Relaxed point defects in TaBe3N3 (P-6m2)

Each is one defect in a periodic cell, named by the atoms that it adds and removes. Nearby atoms may have rearranged, and its site needn't be the most stable one. Unless it was free, the lattice is the bulk crystal's, which may come from another functional.

One N vacancy (Be48N47Ta16, net moment 1 μB), relaxed in r2SCAN:
111
Lattice="-8.6819 5.0125 0 1.447 -7.5188 -7.6188 0 0 15.2377" pbc="T T T"
Be -2.876 -3.333 -5.471
Be -7.201 -0.688 -5.497
Be -0.002 -5.01 -3.823
N -2.893 -3.341 -3.809
N 0.003 -3.339 -3.803
Be -4.336 -2.497 -3.804
Be -1.445 -2.504 -3.761
N -7.229 -0.836 -3.838
Be -5.778 0.006 -3.794
Be -7.237 -0.84 -2.156
Be -2.897 -3.347 -2.146
Be 0.008 -3.341 -2.135
Be -4.336 -0.831 -2.144
N 0.005 -5.015 -1.462
N -4.349 -2.508 -1.475
N -1.456 -2.512 -1.474
N -5.787 -0.001 -1.464
N -2.892 0 -1.456
N -7.221 2.506 -1.466
Ta -1.454 -4.183 -0.001
Ta -5.79 -1.672 -0.006
Ta -2.897 -1.682 -0.012
Ta -0.036 -1.685 0.016
Ta -7.235 0.835 -0.001
Ta -4.337 0.831 0.006
Ta -1.428 0.825 0.05
Ta -5.802 3.35 -0.001
N 0 -5.018 1.459
N -4.346 -2.509 1.452
N -1.471 -2.54 1.46
N -5.79 -0.005 1.451
N -2.9 -0.006 1.471
N -7.242 2.493 1.466
N -4.344 2.508 1.461
Be -2.906 -3.357 2.15
Be -0.003 -3.352 2.148
Be -1.558 -0.938 2.122
Be -7.232 -0.837 2.148
Be -5.787 1.651 2.148
Be -2.897 1.673 2.147
Be -7.108 4.104 2.135
Be -4.36 -0.848 2.152
Be 0.001 -5.017 3.819
N -2.895 -3.347 3.817
N -0.002 -3.347 3.811
Be -4.343 -2.511 3.847
Be -1.447 -2.518 3.825
N -7.235 -0.838 3.815
N -4.342 -0.84 3.816
N -1.444 -0.84 3.781
Be -2.897 0.001 3.796
Be -0.004 0.002 3.766
N -5.788 1.67 3.81
N -2.894 1.671 3.807
Be -7.241 2.498 3.815
Be -4.342 2.507 3.805
N -7.239 4.179 3.777
Be -5.789 -0.003 3.858
Be -2.896 -3.349 5.482
Be -0.001 -3.348 5.475
Be -7.248 -0.849 5.485
Be -4.338 -0.843 5.484
Be -1.444 -0.832 5.462
Be -5.785 1.676 5.473
Be -2.891 1.669 5.471
Be -7.244 4.182 5.46
N -5.787 0.011 6.145
N -0.002 0.001 6.148
N -7.237 2.515 6.144
N 0.001 -5.014 6.163
N -4.333 -2.518 6.153
N -1.446 -2.507 6.155
N -2.889 -0.003 6.156
N -4.341 2.506 6.156
Ta -1.441 -4.178 7.624
Ta -2.893 -1.67 7.617
Ta 0 -1.669 7.613
Ta -5.794 -1.632 7.635
Ta -7.227 0.844 7.607
Ta -4.339 0.844 7.617
Ta -1.446 0.835 7.617
Ta -5.794 3.345 7.611
N 0.002 -5.004 9.09
N -4.333 -2.494 9.085
N -1.444 -2.502 9.07
N -5.771 0.037 9.078
N -2.889 0.002 9.078
N -7.235 2.512 9.071
N -4.344 2.508 9.073
N -8.681 5.012 9.073
Be 0.001 -3.319 9.771
Be -4.334 -0.828 9.766
Be -1.444 -0.837 9.767
Be -5.781 1.689 9.769
Be -2.89 1.669 9.767
Be -7.233 4.176 9.768
N -4.338 -0.831 11.43
N -1.445 -0.834 11.434
Be -2.89 0.001 11.438
Be 0.001 0 11.435
N -5.784 1.675 11.436
N -2.892 1.669 11.435
Be -4.336 2.503 11.447
N -7.238 4.179 11.437
Be -7.231 2.51 11.465
Be -1.442 -0.817 13.104
Be -5.783 1.676 13.101
Be -2.878 1.662 13.107
Be -7.248 4.184 13.111
N -0.006 0.004 13.797
N -4.336 2.503 13.793
